Relaxed structures: In0.5Al0.5As/GaSb on In0.875Al0.125As(001)

Each layer is strained to the substrate's lattice, and an alloy is one quasirandom cell.

Bulk In0.5Al0.5As, strained in its (001) plane (In0.5Al0.5As), relaxed in r2SCAN+rVV10:
{"group": "C2", "cell": {"a": 12.068, "b": 12.068, "c": 11.376, "beta": 90.0}, "sites": [["Al", "4c", 0.1212, 0.6249, 0.8702], ["Al", "4c", 0.1214, 0.6251, 0.3798], ["Al", "4c", 0.1249, 0.8712, 0.6212], ["Al", "4c", 0.125, 0.3788, 0.6195], ["As", "2a", 0, 0.2498, 0], ["As", "2a", 0, 0.7367, 0], ["As", "2b", 0, 0.2625, 0.5], ["As", "2b", 0, 0.7499, 0.5], ["As", "4c", 0.0064, 0.9939, 0.7398], ["As", "4c", 0.0065, 0.5067, 0.7396], ["As", "4c", 0.2371, 0.7505, 0.7498], ["As", "4c", 0.2435, 0.4934, 0.4901], ["As", "4c", 0.2437, 0.5061, 0.9898], ["As", "4c", 0.25, 0.2501, 0.7296], ["In", "4c", 0.1249, 0.3793, 0.1296], ["In", "4c", 0.1249, 0.8707, 0.13], ["In", "4c", 0.1293, 0.125, 0.3797], ["In", "4c", 0.1295, 0.125, 0.8703]]}

A superlattice of the two layers (12 Al, 24 As, 24 Ga, 12 In and 24 Sb atoms), relaxed in r2SCAN:
96
Lattice="8.5334 0 0 0 8.5334 0 0 0 35.6116" pbc="T T T"
Al 4.283 4.285 0.633
Al 8.513 4.286 0.648
Al 4.284 8.514 0.663
In 8.507 8.514 0.67
As 2.136 4.268 1.912
As 2.243 0.001 2.039
As 6.392 4.363 1.994
As 6.28 8.438 2.123
In 2.176 2.173 3.518
In 6.361 2.17 3.515
In 2.173 6.363 3.515
Al 6.364 6.364 3.483
As 8.418 6.396 4.855
As 0.001 2.131 4.983
As 4.39 6.28 4.977
As 4.27 2.24 5.107
Al 4.303 4.299 6.46
In 8.491 4.303 6.454
In 4.305 8.49 6.46
In 8.49 8.49 6.455
As 2.24 4.382 7.821
As 6.286 4.268 7.943
As 2.13 8.425 7.939
As 6.399 0 8.06
In 2.173 2.172 9.298
Al 6.367 2.168 9.309
Al 2.169 6.366 9.286
Al 6.367 6.367 9.299
As 0.001 6.277 10.541
As 8.426 2.248 10.661
As 4.269 6.396 10.667
As 4.383 2.135 10.786
Al 4.299 4.301 12.045
Al 8.499 4.303 12.028
Al 4.302 8.496 12.046
In 8.496 8.492 12.002
As 2.13 4.272 13.282
As 2.225 0 13.363
As 6.402 4.388 13.41
As 6.305 8.417 13.492
In 2.15 2.158 14.857
In 6.385 2.156 14.862
In 2.149 6.38 14.866
Al 6.384 6.382 14.898
As 4.358 6.382 16.34
As 8.442 6.399 16.304
As 0.001 2.136 16.378
As 4.268 2.149 16.416
Ga 4.284 4.284 17.717
Ga 8.515 4.283 17.679
Ga 4.285 8.517 17.688
Ga 8.517 8.518 17.671
Sb 6.406 0.001 19.243
Sb 2.124 4.287 19.217
Sb 2.13 8.514 19.204
Sb 6.409 4.267 19.257
Ga 2.13 2.132 20.735
Ga 6.406 2.131 20.783
Ga 2.129 6.404 20.774
Ga 6.405 6.404 20.783
Sb 0.013 2.132 22.309
Sb 4.256 2.133 22.302
Sb 0.003 6.403 22.323
Sb 4.264 6.402 22.315
Ga 0.004 0.004 23.857
Ga 4.264 0.003 23.854
Ga 0.004 4.264 23.857
Ga 4.263 4.265 23.853
Sb 2.132 0 25.399
Sb 6.402 0.002 25.394
Sb 2.134 4.267 25.403
Sb 6.4 4.266 25.397
Ga 2.13 2.131 26.942
Ga 6.403 2.131 26.94
Ga 2.131 6.403 26.944
Ga 6.403 6.403 26.942
Sb 0 2.133 28.488
Sb 4.267 2.123 28.474
Sb 0.002 6.401 28.495
Sb 4.265 6.41 28.481
Ga 0.003 0.004 30.04
Ga 4.264 0.004 30.038
Ga 0.003 4.263 30.038
Ga 4.263 4.262 29.997
Sb 6.38 4.263 31.548
Sb 2.135 0.012 31.591
Sb 6.399 0.002 31.577
Sb 2.153 4.255 31.563
Ga 2.155 2.145 33.149
Ga 6.38 2.145 33.108
Ga 2.155 6.389 33.099
Ga 6.379 6.387 33.097
Sb 8.514 2.212 34.636
Sb -0.001 6.321 34.593
Sb 4.289 2.126 34.709
Sb 4.267 6.407 34.667
